Relaxed structures from a DFT study of Cu on Mg's site in MgO (Fm-3m)

They can include metastable forms and reference structures, such as a clean host or a free molecule. Learned potentials proposed many of the starting structures, and made any amorphous part.

A periodic cell (CuMg79O80, charge -1), relaxed in DD-r2SCAN (33.3% exact exchange):
160
Lattice="4.1658 8.3316 -8.3316 8.3316 8.3316 4.1658 8.3316 -8.3316 4.1658" pbc="T T T"
Mg 4.165 6.273 -6.273
Mg 6.222 8.332 -6.273
O 6.248 6.249 -6.248
O 8.344 8.332 -6.236
O 8.318 2.094 -4.166
Mg 10.439 2.058 -4.166
O 2.082 4.166 -4.165
Mg 4.163 4.169 -4.167
O 6.247 4.168 -4.165
Mg 8.332 4.163 -4.167
O 10.403 4.179 -4.166
O 4.164 6.238 -4.152
O 8.328 6.249 -4.166
Mg 10.409 6.249 -4.166
Mg 6.242 6.253 -4.169
O 6.257 8.332 -4.152
Mg 8.325 8.332 -4.169
O 10.415 8.332 -4.163
O 8.328 10.414 -4.166
Mg 10.409 10.414 -4.166
O 10.403 12.484 -4.166
Mg 6.248 0 -2.082
O 8.318 0 -2.074
Mg 10.439 0 -2.108
O 2.082 2.083 -2.082
Mg 4.161 2.079 -2.076
O 6.248 2.085 -2.082
Mg 8.335 2.079 -2.088
O 10.414 2.083 -2.083
Mg 12.496 2.058 -2.107
O 14.579 2.083 -2.082
O 4.165 4.164 -2.081
Mg 6.248 4.166 -2.082
O 8.331 4.164 -2.083
Mg 10.418 4.163 -2.087
O 12.496 4.179 -2.072
Mg 14.575 4.163 -2.087
O 6.248 6.247 -2.082
Mg 8.331 6.244 -2.085
Mg 12.496 6.249 -2.078
O 10.414 6.25 -2.084
O 14.578 6.25 -2.082
Mg 16.666 6.252 -2.078
Mg 6.248 8.332 -2.082
O 8.333 8.332 -2.087
Mg 10.416 8.332 -2.083
O 12.499 8.332 -2.084
Mg 14.579 8.332 -2.084
Mg 8.331 10.419 -2.085
O 10.414 10.413 -2.084
Mg 12.496 10.414 -2.078
O 14.578 10.413 -2.083
Mg 16.666 10.411 -2.078
Mg 10.418 12.501 -2.087
O 12.496 12.484 -2.072
Mg 14.575 12.501 -2.087
O 12.496 0 -1.964
Mg 6.25 -2.088 0
O 8.331 -2.083 -0.002
Mg 10.419 -2.079 -0.003
Cu -0.001 0 0
O 2.201 0 0.001
Mg 4.186 0 0.002
O 6.253 0 0.003
Mg 8.335 0 -0.005
O 10.402 0 0.013
Mg 12.495 0 0.022
Mg 2.057 2.058 0.001
O 4.178 2.094 0.002
Mg 6.25 2.088 0
O 8.331 2.083 -0.002
Mg 10.419 2.08 -0.003
O 12.496 2.093 0.014
Mg 14.574 2.079 -0.003
Mg 4.164 4.163 0.003
O 6.249 4.168 0.001
Mg 8.333 4.169 0.002
O 10.414 4.166 0.001
Mg 12.494 4.163 -0.001
O 14.578 4.164 0.001
Mg 16.664 4.169 -0.002
O 8.332 6.238 -0.013
O 12.496 6.249 0.003
Mg 14.577 6.244 0.001
O 16.649 6.238 0
Mg 6.254 6.253 0.004
Mg 10.409 6.252 0.004
Mg 18.77 6.273 0
Mg 8.332 8.332 -0.021
O 10.426 8.332 -0.012
Mg 12.493 8.332 0.006
O 14.575 8.332 -0.002
Mg 16.641 8.332 -0.001
O 18.627 8.332 0
Mg 10.409 10.411 0.004
O 12.496 10.414 0.003
Mg 14.577 10.419 0.001
O 8.331 8.332 1.965
O 4.165 -4.166 2.083
Mg 6.252 -4.169 2.088
O 8.331 -4.152 2.073
Mg 10.409 -4.169 2.088
Mg 4.162 -2.079 2.079
O 6.25 -2.081 2.084
Mg 8.332 -2.082 2.079
O 10.414 -2.081 2.085
Mg 12.497 -2.087 2.086
Mg 6.249 0 2.086
O 8.329 0 2.085
Mg 10.412 0 2.084
O 12.494 0 2.088
Mg 4.162 2.079 2.079
O 6.25 2.081 2.084
Mg 8.332 2.082 2.079
O 10.414 2.081 2.085
Mg 12.497 2.088 2.086
O 14.58 2.085 2.083
O 4.165 4.166 2.083
Mg 6.252 4.169 2.088
O 8.331 4.152 2.073
Mg 10.409 4.169 2.088
O 12.497 4.168 2.085
Mg 14.58 4.166 2.083
O 16.663 4.168 2.082
O 6.248 6.249 2.084
O 10.414 6.248 2.084
O 14.58 6.247 2.083
O 18.745 6.248 2.083
Mg 8.331 6.273 2.108
Mg 12.493 6.253 2.089
Mg 16.666 6.253 2.078
Mg 10.389 8.332 2.109
O 12.51 8.332 2.075
O 8.331 -6.129 4.166
O 10.424 -4.152 4.167
Mg 8.331 -4.144 4.166
O 8.331 -2.076 4.166
Mg 10.419 -2.082 4.167
O 12.499 -2.083 4.167
Mg 8.331 0 4.166
O 10.412 0 4.164
Mg 12.503 0 4.17
O 14.571 0 4.153
O 8.331 2.076 4.166
Mg 10.419 2.082 4.167
O 12.499 2.083 4.167
Mg 14.585 2.079 4.17
O 16.664 2.093 4.153
Mg 8.331 4.144 4.166
O 10.424 4.152 4.167
Mg 12.495 4.168 4.169
O 14.581 4.164 4.166
Mg 16.665 4.163 4.168
O 8.331 6.129 4.166
O 12.51 6.238 4.167
Mg 10.389 6.273 4.167
O 12.484 0 6.238
O 14.58 2.083 6.249
Mg 14.605 0 6.274
Mg 16.663 2.058 6.274

A periodic cell (CuMg79O80, charge +1, net moment 2 μB), relaxed in r2SCAN:
160
Lattice="4.2038 8.4076 -8.4076 8.4076 8.4076 4.2038 8.4076 -8.4076 4.2038" pbc="T T T"
O 8.406 4.204 -6.305
Mg 4.203 6.297 -6.296
O 6.298 6.311 -6.311
Mg 8.408 6.304 -6.304
Mg 6.313 8.408 -6.297
Mg 8.408 10.511 -6.304
Cu 12.61 0 -4.203
O 12.61 2.041 -4.203
O 8.413 2.092 -4.203
Mg 10.5 2.111 -4.203
Mg 4.202 4.203 -4.202
O 6.303 4.204 -4.204
Mg 8.405 4.205 -4.204
O 10.519 4.197 -4.203
Mg 12.61 4.24 -4.203
O 4.203 6.316 -4.21
Mg 6.306 6.304 -4.203
O 8.405 6.306 -4.207
Mg 10.506 6.31 -4.204
O 12.61 6.311 -4.203
O 6.293 8.408 -4.212
Mg 8.407 8.408 -4.206
O 10.506 8.408 -4.207
Mg 12.61 8.408 -4.203
O 8.405 10.51 -4.207
Mg 10.506 10.505 -4.204
O 12.61 10.505 -4.203
O 10.519 12.618 -4.203
Mg 12.61 12.575 -4.203
O 12.61 14.774 -4.203
O 12.61 0 -2.162
Mg 6.304 0 -2.101
O 8.415 0 -2.112
Mg 10.5 0 -2.092
O 2.094 2.096 -2.095
Mg 4.203 2.104 -2.102
O 6.304 2.101 -2.101
Mg 8.406 2.104 -2.1
O 10.515 2.096 -2.107
Mg 12.61 2.111 -2.092
O 14.706 2.096 -2.107
O 4.201 4.204 -2.099
Mg 6.304 4.204 -2.101
O 8.408 4.204 -2.102
Mg 10.507 4.206 -2.1
O 12.61 4.197 -2.111
Mg 14.713 4.206 -2.099
O 16.814 4.204 -2.101
O 6.304 6.307 -2.101
Mg 8.406 6.304 -2.106
O 10.507 6.306 -2.102
Mg 12.609 6.31 -2.099
O 14.711 6.306 -2.099
Mg 16.812 6.304 -2.101
O 8.404 8.408 -2.108
Mg 10.509 8.408 -2.106
O 12.606 8.408 -2.098
Mg 14.707 8.408 -2.101
O 16.821 8.408 -2.088
Mg 8.406 10.512 -2.106
O 10.507 10.51 -2.102
Mg 12.609 10.505 -2.099
O 14.711 10.51 -2.099
Mg 16.812 10.511 -2.101
Mg 10.507 12.61 -2.1
O 12.609 12.618 -2.111
Mg 14.713 12.61 -2.099
O 10.508 -4.204 0.001
Mg 6.309 -2.104 0.001
O 8.41 -2.102 0
Mg 10.508 -2.103 0.002
O 2.039 0 0.001
Mg 4.238 0 0.001
O 6.312 0 -0.001
Mg 8.409 0 0.002
O 10.521 0 -0.006
Mg 12.61 0 0.036
Mg 2.109 2.111 0.001
O 4.196 2.092 0.001
Mg 6.309 2.104 0.001
O 8.41 2.102 0
Mg 10.508 2.104 0.002
O 12.611 2.092 -0.006
Mg 14.713 2.104 0.001
Mg 4.204 4.205 0.002
O 6.306 4.204 0.003
Mg 8.407 4.203 0
O 10.508 4.204 0.001
Mg 12.609 4.205 0.002
O 14.711 4.204 0
Mg 16.813 4.203 0
Mg 6.303 6.304 0.001
O 8.406 6.316 0.008
Mg 10.509 6.304 0
O 12.606 6.306 0.002
Mg 14.707 6.304 0.001
O 16.821 6.316 0.001
Mg 18.907 6.297 0.001
Mg 8.406 8.408 -0.034
O 10.495 8.408 0.008
Mg 12.607 8.408 0
O 14.705 8.408 0.004
Mg 16.779 8.408 0.001
O 18.977 8.408 0.001
Mg 10.509 10.511 0
O 12.606 10.51 0.002
Mg 14.707 10.512 0.001
Mg 6.304 -4.202 2.101
O 8.407 -4.211 2.113
Mg 10.51 -4.202 2.102
O 6.305 -2.102 2.101
Mg 8.408 -2.097 2.101
O 10.51 -2.102 2.104
Mg 12.611 -2.104 2.108
O 4.195 0 2.09
Mg 6.31 0 2.103
O 8.41 0 2.1
Mg 10.508 0 2.108
O 12.613 0 2.11
Mg 14.712 0 2.103
O 6.305 2.102 2.101
Mg 8.408 2.098 2.101
O 10.51 2.102 2.104
Mg 12.611 2.104 2.108
O 14.712 2.101 2.103
Mg 6.304 4.202 2.101
O 8.407 4.211 2.113
Mg 10.51 4.202 2.102
O 12.609 4.204 2.104
Mg 14.712 4.204 2.103
O 16.815 4.204 2.101
O 6.311 6.311 2.11
Mg 8.406 6.297 2.094
O 10.502 6.311 2.109
Mg 12.61 6.304 2.102
O 14.712 6.307 2.103
Mg 16.814 6.304 2.104
O 18.922 6.311 2.097
Mg 10.516 8.408 2.094
O 12.601 8.408 2.114
O 8.406 8.408 2.164
O 10.498 -4.211 4.205
Mg 10.51 -2.097 4.206
O 12.611 -2.102 4.209
O 10.511 0 4.209
Mg 12.61 0 4.208
O 14.723 0 4.214
Mg 10.51 2.098 4.206
O 12.611 2.102 4.209
Mg 14.711 2.104 4.205
O 16.814 2.092 4.212
O 10.498 4.211 4.205
Mg 12.611 4.203 4.206
O 14.714 4.204 4.206
Mg 16.815 4.205 4.204
Mg 10.517 6.297 4.205
O 12.603 6.316 4.205
Mg 14.704 0 6.299
O 14.718 2.096 6.313
Mg 16.814 2.111 6.298

A periodic cell (CuMg79O80, net moment 1 μB), relaxed in r2SCAN:
160
Lattice="4.2038 8.4076 -8.4076 8.4076 8.4076 4.2038 8.4076 -8.4076 4.2038" pbc="T T T"
O 8.406 4.204 -6.305
Mg 4.202 6.295 -6.327
O 6.303 6.306 -6.311
Mg 6.313 8.408 -6.327
Cu 12.61 0 -4.203
O 8.4 2.108 -4.202
Mg 10.513 2.1 -4.202
O 12.61 2.172 -4.203
Mg 4.202 4.204 -4.205
O 6.302 4.208 -4.204
Mg 8.405 4.206 -4.203
O 10.503 4.214 -4.202
Mg 12.61 4.227 -4.203
O 4.203 6.315 -4.216
Mg 6.303 6.307 -4.21
O 8.403 6.309 -4.204
Mg 10.505 6.31 -4.203
O 12.61 6.313 -4.203
O 6.295 8.408 -4.216
Mg 8.404 8.408 -4.207
O 10.508 8.408 -4.202
Mg 12.61 8.408 -4.203
O 8.403 10.506 -4.204
Mg 10.505 10.506 -4.203
O 12.61 10.503 -4.203
O 10.503 12.601 -4.202
Mg 12.61 12.588 -4.203
O 12.61 14.644 -4.203
O 12.61 0 -2.169
Mg 6.304 0 -2.101
O 8.399 0 -2.1
Mg 10.499 0 -2.123
O 2.1 2.103 -2.096
Mg 4.204 2.104 -2.098
O 6.304 2.105 -2.101
Mg 8.405 2.104 -2.104
O 10.509 2.103 -2.106
Mg 12.61 2.113 -2.124
O 14.71 2.101 -2.107
O 4.203 4.209 -2.104
Mg 6.304 4.207 -2.101
O 8.406 4.209 -2.098
Mg 10.507 4.208 -2.102
O 12.609 4.214 -2.097
Mg 14.712 4.206 -2.104
O 16.814 4.204 -2.101
O 6.304 6.31 -2.101
Mg 8.405 6.307 -2.1
O 10.505 6.31 -2.097
Mg 12.609 6.309 -2.097
O 14.71 6.308 -2.1
Mg 16.813 6.305 -2.097
O 8.403 8.408 -2.101
Mg 10.506 8.408 -2.099
O 12.607 8.408 -2.097
Mg 14.709 8.408 -2.1
O 16.807 8.408 -2.102
Mg 8.405 10.508 -2.1
O 10.505 10.505 -2.097
Mg 12.609 10.506 -2.097
O 14.71 10.508 -2.1
Mg 16.813 10.51 -2.097
Mg 10.507 12.607 -2.102
O 12.609 12.601 -2.097
Mg 14.712 12.609 -2.104
O 10.508 -4.204 0.001
Mg 6.307 -2.105 0
O 8.409 -2.101 -0.003
Mg 10.51 -2.101 -0.006
O 2.161 0 0.001
Mg 4.222 0 0.001
O 6.309 0 0.001
Mg 8.408 0 -0.005
O 10.518 0 -0.013
Mg 12.61 0 0.004
Mg 2.096 2.1 0.001
O 4.209 2.108 0
Mg 6.307 2.105 0
O 8.409 2.101 -0.003
Mg 10.51 2.101 -0.006
O 12.61 2.093 -0.012
Mg 14.71 2.1 -0.006
Mg 4.204 4.206 0.001
O 6.307 4.208 0.002
Mg 8.407 4.204 0.003
O 10.508 4.204 0.001
Mg 12.609 4.203 -0.001
O 14.71 4.2 0
Mg 16.813 4.202 0.001
Mg 6.306 6.307 0.008
O 8.406 6.315 0.014
Mg 10.507 6.307 0.008
O 12.608 6.307 0.005
Mg 14.709 6.303 0.002
O 16.807 6.3 0.002
Mg 18.921 6.308 0.002
Mg 8.406 8.408 -0.002
O 10.498 8.408 0.015
Mg 12.609 8.408 0.007
O 14.708 8.408 0.002
Mg 16.794 8.408 0.001
O 18.855 8.408 0.001
Mg 10.507 10.509 0.008
O 12.608 10.509 0.005
Mg 14.709 10.513 0.002
Mg 6.304 -4.201 2.106
O 8.407 -4.193 2.099
Mg 10.509 -4.2 2.104
Mg 4.204 -2.102 2.099
O 6.306 -2.1 2.102
Mg 8.408 -2.098 2.099
O 10.512 -2.097 2.099
Mg 12.612 -2.1 2.102
O 4.209 0 2.104
Mg 6.307 0 2.103
O 8.41 0 2.099
Mg 10.51 0 2.101
O 12.613 0 2.103
Mg 14.712 0 2.103
Mg 4.204 2.102 2.099
O 6.306 2.1 2.102
Mg 8.408 2.098 2.099
O 10.512 2.097 2.099
Mg 12.612 2.101 2.102
O 14.712 2.098 2.103
Mg 6.304 4.201 2.106
O 8.407 4.194 2.099
Mg 10.509 4.2 2.104
O 12.611 4.199 2.1
Mg 14.712 4.201 2.103
O 16.813 4.199 2.106
O 6.306 6.306 2.109
Mg 8.407 6.295 2.126
O 10.507 6.305 2.108
Mg 12.611 6.304 2.106
O 14.712 6.302 2.103
Mg 16.813 6.304 2.1
O 18.917 6.305 2.098
Mg 10.517 8.408 2.125
O 12.617 8.408 2.102
O 8.406 8.408 2.171
O 10.514 -4.193 4.204
Mg 10.512 -2.098 4.205
O 12.614 -2.098 4.206
O 10.509 0 4.204
Mg 12.612 0 4.209
O 14.721 0 4.218
Mg 10.512 2.098 4.205
O 12.614 2.099 4.206
Mg 14.714 2.1 4.212
O 16.814 2.093 4.218
O 10.514 4.194 4.204
Mg 12.611 4.202 4.205
O 14.714 4.2 4.206
Mg 16.815 4.203 4.207
Mg 10.503 6.308 4.204
O 12.617 6.3 4.204
Mg 14.704 0 6.329
O 14.714 2.101 6.313
Mg 16.814 2.113 6.329

A periodic cell (CuMg79O80, charge -1), relaxed in r2SCAN:
160
Lattice="4.2038 8.4076 -8.4076 8.4076 8.4076 4.2038 8.4076 -8.4076 4.2038" pbc="T T T"
Mg 4.203 6.332 -6.332
O 6.305 6.306 -6.305
Mg 6.278 8.408 -6.332
O 8.419 8.408 -6.294
O 8.394 2.112 -4.204
Mg 10.536 2.076 -4.204
O 2.101 4.204 -4.203
Mg 4.201 4.207 -4.205
O 6.304 4.206 -4.203
Mg 8.409 4.201 -4.205
O 10.498 4.217 -4.204
O 4.202 6.295 -4.19
Mg 6.299 6.31 -4.207
O 8.404 6.306 -4.204
Mg 10.504 6.306 -4.204
O 6.313 8.408 -4.19
Mg 8.401 8.408 -4.207
O 10.51 8.408 -4.201
O 8.404 10.509 -4.204
Mg 10.504 10.509 -4.204
O 10.498 12.598 -4.204
Mg 6.305 0 -2.101
O 8.394 0 -2.093
Mg 10.535 0 -2.129
O 2.101 2.102 -2.101
Mg 4.199 2.098 -2.095
O 6.305 2.104 -2.101
Mg 8.411 2.098 -2.107
O 10.509 2.102 -2.102
Mg 12.61 2.076 -2.128
O 14.712 2.102 -2.101
O 4.203 4.202 -2.1
Mg 6.305 4.204 -2.101
O 8.407 4.202 -2.102
Mg 10.513 4.2 -2.106
O 12.61 4.217 -2.091
Mg 14.708 4.2 -2.106
O 6.305 6.304 -2.101
Mg 8.407 6.301 -2.104
O 10.509 6.307 -2.103
Mg 12.61 6.306 -2.096
O 14.711 6.307 -2.102
Mg 16.818 6.309 -2.096
Mg 6.305 8.408 -2.101
O 8.409 8.408 -2.106
Mg 10.511 8.408 -2.102
O 12.613 8.408 -2.103
Mg 14.712 8.408 -2.103
Mg 8.407 10.514 -2.104
O 10.509 10.508 -2.103
Mg 12.61 10.509 -2.096
O 14.711 10.508 -2.102
Mg 16.818 10.506 -2.096
Mg 10.513 12.615 -2.106
O 12.61 12.598 -2.091
Mg 14.708 12.615 -2.106
O 12.61 0 -1.982
Mg 6.308 -2.107 0
O 8.407 -2.102 -0.002
Mg 10.514 -2.098 -0.003
Cu -0.001 0 0.001
O 2.221 0 0.001
Mg 4.225 0 0.002
O 6.31 0 0.003
Mg 8.411 0 -0.006
O 10.497 0 0.013
Mg 12.609 0 0.023
Mg 2.075 2.076 0.001
O 4.216 2.112 0.002
Mg 6.308 2.107 0
O 8.407 2.102 -0.002
Mg 10.514 2.098 -0.003
O 12.61 2.112 0.014
Mg 14.707 2.098 -0.004
Mg 4.202 4.201 0.003
O 6.306 4.206 0.001
Mg 8.409 4.207 0.002
O 10.509 4.204 0.001
Mg 12.608 4.201 -0.001
O 14.711 4.202 0
Mg 16.816 4.207 -0.002
Mg 6.311 6.31 0.005
O 8.408 6.295 -0.013
Mg 10.504 6.309 0.004
O 12.61 6.306 0.003
Mg 14.71 6.301 0.001
O 16.801 6.295 -0.001
Mg 18.943 6.332 0
Mg 8.408 8.408 -0.021
O 10.52 8.408 -0.012
Mg 12.607 8.408 0.007
O 14.708 8.408 -0.002
Mg 16.792 8.408 -0.001
O 18.797 8.408 0
Mg 10.504 10.506 0.004
O 12.61 10.509 0.003
Mg 14.71 10.514 0.001
O 8.407 8.408 1.983
O 4.203 -4.204 2.102
Mg 6.309 -4.207 2.107
O 8.407 -4.19 2.092
Mg 10.504 -4.207 2.107
Mg 4.199 -2.098 2.098
O 6.307 -2.1 2.103
Mg 8.408 -2.101 2.098
O 10.509 -2.1 2.104
Mg 12.611 -2.107 2.105
Mg 6.305 0 2.105
O 8.405 0 2.104
Mg 10.507 0 2.103
O 12.608 0 2.107
Mg 4.199 2.098 2.098
O 6.307 2.1 2.103
Mg 8.408 2.101 2.098
O 10.509 2.1 2.104
Mg 12.611 2.107 2.105
O 14.713 2.104 2.102
O 4.203 4.204 2.102
Mg 6.309 4.207 2.107
O 8.407 4.191 2.092
Mg 10.504 4.207 2.107
O 12.611 4.206 2.104
Mg 14.713 4.204 2.102
O 16.815 4.206 2.101
O 6.305 6.306 2.103
Mg 8.407 6.332 2.129
O 10.509 6.306 2.103
Mg 12.607 6.31 2.109
O 14.713 6.304 2.102
Mg 16.819 6.31 2.096
O 18.916 6.306 2.102
Mg 10.482 8.408 2.13
O 12.624 8.408 2.094
O 8.407 -6.185 4.204
Mg 8.407 -4.181 4.204
O 10.519 -4.19 4.205
O 8.407 -2.094 4.204
Mg 10.514 -2.101 4.205
O 12.613 -2.102 4.205
Mg 8.407 0 4.204
O 10.507 0 4.202
Mg 12.617 0 4.208
O 14.704 0 4.192
O 8.407 2.095 4.204
Mg 10.514 2.101 4.205
O 12.613 2.102 4.205
Mg 14.719 2.098 4.208
O 16.816 2.112 4.191
Mg 8.407 4.181 4.204
O 10.519 4.19 4.205
Mg 12.609 4.207 4.207
O 14.714 4.202 4.204
Mg 16.817 4.201 4.206
O 8.407 6.185 4.204
Mg 10.482 6.332 4.205
O 12.624 6.295 4.205
O 12.598 0 6.295
Mg 14.74 0 6.333
O 14.713 2.102 6.306
Mg 16.815 2.076 6.333
